Relaxed structures: Fm-3m PbS(110) on P-4m2 InGaAs2(100) [zincblende (110)]

1 cell of PbS(110) on 1 of InGaAs2(100), with [1-10] along [010]; the film is strained by −0.3% and −1.8% in the plane and +1.4% along its normal. The learned potential PET-MAD placed the film on the substrate, for up to three pairs of terminations. DFT then relaxed up to 6 Å on each side of the interface, with the rest of the substrate held and the rest of the film rigid, and the same atoms of each slab alone.

The interface (12 As, 6 Ga, 6 In, 11 Pb and 11 S atoms), relaxed in r2SCAN+rVV10:
46
Lattice="4.1287 0 0 0 5.929 0 0 0 60.48" pbc="T T F"
As 4.125 1.472 6.978
Ga 2.061 2.571 7.747
In 0.001 0.029 9.213
As 2.063 4.346 9.408
As 0.002 1.565 11.384
Ga 2.066 2.944 11.449
In 0 0 13.485
As 2.064 4.327 13.485
As 0 1.602 15.549
Ga 2.064 2.965 15.549
In 0 0 17.614
As 2.064 4.327 17.614
As 0 1.602 19.678
Ga 2.064 2.965 19.678
In 0 0 21.742
As 2.064 4.327 21.742
As 0 1.602 23.807
Ga 2.064 2.965 23.807
In 0.002 0.004 25.879
As 2.067 4.334 25.853
As 0.004 1.638 27.93
Ga 2.068 3.004 27.928
In 0.005 5.855 29.873
As 2.07 4.221 30.024
S 0.008 0.67 32.325
Pb 0.008 3.457 32.352
Pb 2.072 0.525 34.377
S 2.071 3.531 34.399
S 0.007 0.58 36.542
Pb 0.007 3.503 36.567
Pb 2.071 0.562 38.664
S 2.071 3.527 38.664
S 0.007 0.562 40.795
Pb 0.007 3.527 40.795
Pb 2.071 0.562 42.925
S 2.071 3.527 42.925
S 0.007 0.562 45.056
Pb 0.007 3.527 45.056
Pb 2.071 0.562 47.186
S 2.071 3.527 47.186
S 0.007 0.48 49.202
Pb 0.008 3.584 49.231
Pb 2.068 0.592 51.564
S 2.075 3.539 51.626
S 0.002 0.463 53.432
Pb 0.008 3.726 53.499

The strained slab of Fm-3m PbS(110) alone (11 Pb and 11 S atoms), relaxed in r2SCAN+rVV10:
22
Lattice="4.1287 0 0 0 5.929 0 0 0 34.56" pbc="T T F"
Pb 0.007 3.314 6.701
S 0.011 0.646 6.772
Pb 2.073 0.522 8.643
S 2.072 3.495 8.573
S 0.011 0.649 10.996
Pb 0.009 3.448 10.976
Pb 2.072 0.551 13.024
S 2.072 3.516 13.024
S 0.007 0.551 15.154
Pb 0.007 3.516 15.154
Pb 2.072 0.551 17.285
S 2.072 3.516 17.285
S 0.007 0.551 19.415
Pb 0.007 3.516 19.415
Pb 2.072 0.551 21.546
S 2.072 3.516 21.546
S 0.007 0.469 23.561
Pb 0.009 3.573 23.591
Pb 2.068 0.581 25.923
S 2.075 3.529 25.985
S 0.002 0.452 27.791
Pb 0.009 3.715 27.859

The interface (12 As, 6 Ga, 6 In, 11 Pb and 11 S atoms), relaxed in r2SCAN+rVV10:
46
Lattice="4.1287 0 0 0 5.929 0 0 0 60.48" pbc="T T F"
As 2.058 4.101 7.109
In 4.123 5.509 7.748
Ga 2.066 2.978 9.31
As 0 1.605 9.356
As 2.065 4.307 11.425
In 0.001 5.923 11.448
As 0 1.602 13.497
Ga 2.064 2.965 13.497
In 0 0 15.562
As 2.064 4.327 15.562
As 0 1.602 17.626
Ga 2.064 2.965 17.626
In 0 0 19.69
As 2.064 4.327 19.69
As 0 1.602 21.755
Ga 2.064 2.965 21.755
In 0 0 23.819
As 2.064 4.327 23.819
As 4.127 1.591 25.892
Ga 2.063 2.95 25.868
As 2.061 4.355 27.9
In 4.125 0.017 27.986
Ga 2.059 2.923 29.877
As 4.123 1.518 30.098
S 2.057 3.793 32.079
Pb 2.056 0.641 32.269
Pb 4.12 3.619 34.206
S 4.121 0.693 34.325
Pb 2.055 0.665 36.433
S 2.057 3.668 36.369
S 4.121 0.682 38.529
Pb 4.121 3.646 38.529
Pb 2.056 0.682 40.659
S 2.056 3.646 40.659
S 4.121 0.682 42.79
Pb 4.121 3.646 42.79
Pb 2.056 0.682 44.92
S 2.056 3.646 44.92
S 4.121 0.682 47.05
Pb 4.121 3.646 47.05
Pb 2.057 0.74 49.096
S 2.056 3.564 49.066
Pb 4.117 3.676 51.428
S 4.124 0.695 51.49
S 2.051 3.547 53.296
Pb 2.058 0.881 53.363
